Relaxed crystal structures

Cu2ZnTcO6 (Cmmm), relaxed in r2SCAN:
{"group": "Cmmm", "cell": {"a": 6.671, "b": 9.804, "c": 3.168}, "sites": [["Cu", "4e", 0.25, 0.25, 0], ["Zn", "2c", 0.5, 0, 0.5], ["Tc", "2d", 0, 0, 0.5], ["O", "4i", 0, 0.1275, 0], ["O", "8q", 0.2242, 0.3767, 0.5]]}

Cu2ZnTcO6 (P1), relaxed in r2SCAN:
{"group": "P1", "cell": {"a": 5.286, "b": 5.712, "c": 5.55, "alpha": 51.5, "beta": 57.58, "gamma": 58.03}, "sites": [["Tc", "1a", 0.158, 0.158, 0.158], ["Cu", "1a", 0.3584, 0.3867, 0.3532], ["Cu", "1a", 0.663, 0.6711, 0.6509], ["Zn", "1a", 0.8853, 0.875, 0.9057], ["O", "1a", 0.5453, 0.9304, 0.2647], ["O", "1a", 0.2871, 0.5578, 0.9532], ["O", "1a", 0.998, 0.2445, 0.5146], ["O", "1a", 0.401, 0.159, 0.7684], ["O", "1a", 0.7837, 0.4647, 0.0401], ["O", "1a", 0.0325, 0.8199, 0.3888]]}

Cu2ZnTcO6 (P1), relaxed in r2SCAN:
{"group": "P1", "cell": {"a": 6.017, "b": 6.108, "c": 5.998, "alpha": 97.91, "beta": 121.56, "gamma": 118.1}, "sites": [["Cu", "1a", 0, 0.5, 0], ["Cu", "1a", 0.5129, 0.0093, 0.0105], ["Zn", "1a", 0.5105, 0.5048, 0.0012], ["Tc", "1a", 0.7314, 0.8051, 0.645], ["O", "1a", 0.4356, 0.7429, 1.1245], ["O", "1a", 0.576, 0.2623, -0.1185], ["O", "1a", 0.3058, 0.6015, 0.4602], ["O", "1a", 0.8146, 0.6363, 0.4828], ["O", "1a", 0.9118, 0.8035, 0.9882], ["O", "1a", 0.9482, 0.1704, 0.7508]]}

CuTcO4 (I-4), relaxed in r2SCAN:
{"group": "I-4", "cell": {"a": 5.3, "c": 8.534}, "sites": [["Tc", "2a", 0, 0, 0], ["Cu", "2c", 0, 0.5, 0.25], ["O", "8g", 0.1291, 0.234, 0.1175]]}

Cu2ZnTcO6 (P-1), relaxed in r2SCAN:
{"group": "P-1", "cell": {"a": 5.996, "b": 5.979, "c": 5.892, "alpha": 93.89, "beta": 93.74, "gamma": 95.41}, "sites": [["Tc", "1a", 0, 0, 0], ["Tc", "1h", 0.5, 0.5, 0.5], ["Zn", "2i", 0.2339, 0.4551, 0.9288], ["Cu", "2i", 0.918, 0.2388, 0.4518], ["Cu", "2i", 0.4613, 0.9236, 0.24], ["O", "2i", 0.4043, 0.5897, 0.2047], ["O", "2i", 0.2093, 0.3819, 0.5632], ["O", "2i", 0.5827, 0.2166, 0.3756], ["O", "2i", 0.2799, 0.1247, 0.9194], ["O", "2i", 0.9573, 0.2991, 0.1348], ["O", "2i", 0.1429, 0.9306, 0.2841]]}

Cu2ZnTcO6 (P1), relaxed in r2SCAN:
{"group": "P1", "cell": {"a": 5.24, "b": 5.812, "c": 5.735, "alpha": 49.5, "beta": 57.66, "gamma": 56.54}, "sites": [["Tc", "1a", 0.158, 0.158, 0.158], ["Zn", "1a", 0.3422, 0.4227, 0.3421], ["Cu", "1a", 0.642, 0.6813, 0.6417], ["Cu", "1a", 0.8525, 0.8864, 0.8515], ["O", "1a", 0.5451, 0.9201, 0.2552], ["O", "1a", 0.2585, 0.5797, 0.9342], ["O", "1a", 1.0037, 0.2401, 0.4936], ["O", "1a", 0.4151, 0.1641, 0.7675], ["O", "1a", 0.7665, 0.4779, 0.0229], ["O", "1a", 0.0254, 0.8253, 0.3623]]}

Cu2ZnTcO6 (P-1), relaxed in r2SCAN:
{"group": "P-1", "cell": {"a": 6.177, "b": 6.028, "c": 6.609, "alpha": 79.56, "beta": 72.09, "gamma": 94.01}, "sites": [["Tc", "2i", 0.6786, 0.7108, 0.3379], ["Cu", "2i", 0.1716, 0.6698, 0.3345], ["Cu", "1d", 0.5, 0, 0], ["Cu", "1e", 0.5, 0.5, 0], ["Zn", "2i", 0.9093, 0.2653, 0.1527], ["O", "2i", 0.2411, 0.3166, 0.957], ["O", "2i", 0.7034, 0.2591, 0.9803], ["O", "2i", 0.9037, 0.4659, 0.3553], ["O", "2i", 0.8872, 0.9414, 0.3081], ["O", "2i", 0.4524, 0.4076, 0.37], ["O", "2i", 0.4432, 0.873, 0.311]]}

Cu2ZnTcO6 (P-1), relaxed in r2SCAN:
{"group": "P-1", "cell": {"a": 6.199, "b": 5.733, "c": 6.801, "alpha": 81.81, "beta": 72.95, "gamma": 69.24}, "sites": [["Tc", "2i", 0.6397, 0.8559, 0.3588], ["Cu", "2i", 0.1717, 0.5998, 0.341], ["Cu", "2i", 0.4953, 0.7489, -0.0022], ["Zn", "2i", 0.9577, 0.2647, 0.1402], ["O", "2i", 0.2808, 0.1107, 0.9656], ["O", "2i", 0.7395, 0.4066, 0.9631], ["O", "2i", 0.8933, 0.501, 0.3543], ["O", "2i", 0.8815, 0.9762, 0.3139], ["O", "2i", 0.4055, 0.1883, 0.3475], ["O", "2i", 0.4354, 0.7098, 0.3408]]}

Cu2ZnTcO6 (P-1), relaxed in r2SCAN:
{"group": "P-1", "cell": {"a": 5.231, "b": 5.53, "c": 11.857, "alpha": 88.35, "beta": 52.51, "gamma": 85.45}, "sites": [["Tc", "2i", 0.0092, 0.2571, 0.1596], ["Cu", "2i", 0.436, 0.6683, 0.198], ["Zn", "2i", 0.6499, 0.7669, 0.3952], ["Cu", "1b", 0, 0, 0.5], ["Cu", "1g", 0, 0.5, 0.5], ["O", "2i", 0.3741, 0.2571, 0.9909], ["O", "2i", 0.7084, 0.3407, 0.144], ["O", "2i", -0.0194, 0.9714, 0.2299], ["O", "2i", 1.0074, 0.478, 0.2641], ["O", "2i", 0.3175, 0.7335, 0.3807], ["O", "2i", 0.3063, 0.2243, 0.4606]]}

Cu2ZnTcO6 (P-1), relaxed in r2SCAN:
{"group": "P-1", "cell": {"a": 6.132, "b": 5.864, "c": 6.529, "alpha": 80.42, "beta": 78.96, "gamma": 94.55}, "sites": [["Zn", "2i", 0.5949, 0.7783, 0.4923], ["Cu", "2i", 0.1889, 0.69, 0.3336], ["Cu", "1d", 0.5, 0, 0], ["Cu", "1e", 0.5, 0.5, 0], ["Tc", "2i", 0.9763, 0.2002, 0.1802], ["O", "2i", 0.2416, 0.2458, 0.0137], ["O", "2i", 0.776, 0.2369, 0.0237], ["O", "2i", 0.9552, 0.4185, 0.3358], ["O", "2i", 0.9341, 0.9102, 0.3295], ["O", "2i", 0.4226, 0.4916, 0.3], ["O", "2i", 0.4169, 0.9501, 0.3173]]}

Cu2ZnTcO6 (P-1), relaxed in r2SCAN:
{"group": "P-1", "cell": {"a": 11.364, "b": 5.441, "c": 5.335, "alpha": 57.91, "beta": 59.46, "gamma": 52.27}, "sites": [["Tc", "2i", 0.8152, 0.1849, 0.119], ["Zn", "2i", 0.3456, 0.0337, 0.1398], ["Cu", "2i", 0.9682, 0.357, 0.3169], ["Cu", "2i", 0.402, 0.3352, 0.3969], ["O", "2i", 0.0348, 0.9555, 0.2321], ["O", "2i", 0.5082, 0.9663, 0.2654], ["O", "2i", 0.8482, 0.5537, 0.9566], ["O", "2i", 0.3488, 0.6185, 1.0008], ["O", "2i", 0.7174, 0.2778, 0.499], ["O", "2i", 0.1717, 0.2176, 0.6405]]}

Cu2ZnTcO6 (P-1), relaxed in r2SCAN+rVV10:
{"group": "P-1", "cell": {"a": 6.138, "b": 5.96, "c": 6.569, "alpha": 79.85, "beta": 72.15, "gamma": 93.46}, "sites": [["Tc", "2i", 0.6774, 0.7125, 0.3411], ["Cu", "2i", 0.1689, 0.6749, 0.3364], ["Cu", "1d", 0.5, 0, 0], ["Cu", "1e", 0.5, 0.5, 0], ["Zn", "2i", 0.9126, 0.264, 0.151], ["O", "2i", 0.2428, 0.3119, 0.9574], ["O", "2i", 0.7065, 0.2574, 0.9787], ["O", "2i", 0.9046, 0.4653, 0.3552], ["O", "2i", 0.8881, 0.9413, 0.3145], ["O", "2i", 0.4552, 0.4094, 0.3661], ["O", "2i", 0.4403, 0.8784, 0.3149]]}

Cu2ZnTcO6 (P1), relaxed in r2SCAN+rVV10:
{"group": "P1", "cell": {"a": 5.283, "b": 5.608, "c": 5.462, "alpha": 52.77, "beta": 57.39, "gamma": 57.83}, "sites": [["Tc", "1a", 0.158, 0.158, 0.158], ["Cu", "1a", 0.3646, 0.3817, 0.3532], ["Cu", "1a", 0.6675, 0.6639, 0.651], ["Zn", "1a", 0.8883, 0.8811, 0.9007], ["O", "1a", 0.5464, 0.937, 0.2676], ["O", "1a", 0.286, 0.5567, 0.952], ["O", "1a", 0.9911, 0.256, 0.5192], ["O", "1a", 0.4112, 0.1406, 0.7708], ["O", "1a", 0.7841, 0.4567, 0.0448], ["O", "1a", 0.0397, 0.8115, 0.4]]}

Cu2ZnTcO6 (P-1), relaxed in r2SCAN+rVV10:
{"group": "P-1", "cell": {"a": 5.14, "b": 5.552, "c": 9.25, "alpha": 90.11, "beta": 64.37, "gamma": 74.92}, "sites": [["Cu", "2i", -0.0071, 0.2724, 0.0999], ["Tc", "2i", 0.3116, 0.6997, 0.15], ["Zn", "2i", 0.639, 0.847, 0.3392], ["Cu", "1b", 0, 0, 0.5], ["Cu", "1g", 0, 0.5, 0.5], ["O", "2i", 0.3542, 0.2029, 0.8858], ["O", "2i", 0.6453, 0.3378, 0.0595], ["O", "2i", 0.0153, 0.9954, 0.2188], ["O", "2i", 0.0535, 0.5056, 0.2316], ["O", "2i", 0.2863, 0.6983, 0.386], ["O", "2i", 0.2849, 0.1653, 0.4653]]}

Cu2ZnTcO6 (P-1), relaxed in r2SCAN:
{"group": "P-1", "cell": {"a": 11.353, "b": 5.265, "c": 5.396, "alpha": 59.69, "beta": 60.46, "gamma": 53.68}, "sites": [["Tc", "2i", 0.8163, 0.1874, 0.09], ["Cu", "2i", 0.3903, 0.8916, 0.1523], ["Cu", "2i", 0.0073, 0.3238, 0.3355], ["Zn", "2i", 0.3556, 0.2938, 0.4954], ["O", "2i", 0.0116, 0.9892, 0.2291], ["O", "2i", 0.4978, 0.9849, 0.2541], ["O", "2i", 0.8277, 0.5741, 0.9028], ["O", "2i", 0.327, 0.6813, 0.0609], ["O", "2i", 0.7063, 0.2914, 0.4455], ["O", "2i", 0.168, 0.2459, 0.6933]]}

Cu2ZnTcO6 (Fmmm), relaxed in r2SCAN:
{"group": "Fmmm", "cell": {"a": 5.415, "b": 8.925, "c": 17.71}, "sites": [["Cu", "16m", 0, 0.1548, 0.1881], ["Zn", "8h", 0, 0.1619, 0], ["Tc", "8i", 0, 0, 0.406], ["O", "8f", 0.25, 0.25, 0.25], ["O", "8g", 0.2614, 0, 0], ["O", "16m", 0, 0.2114, 0.4126], ["O", "16n", 0.234, 0, 0.1537]]}
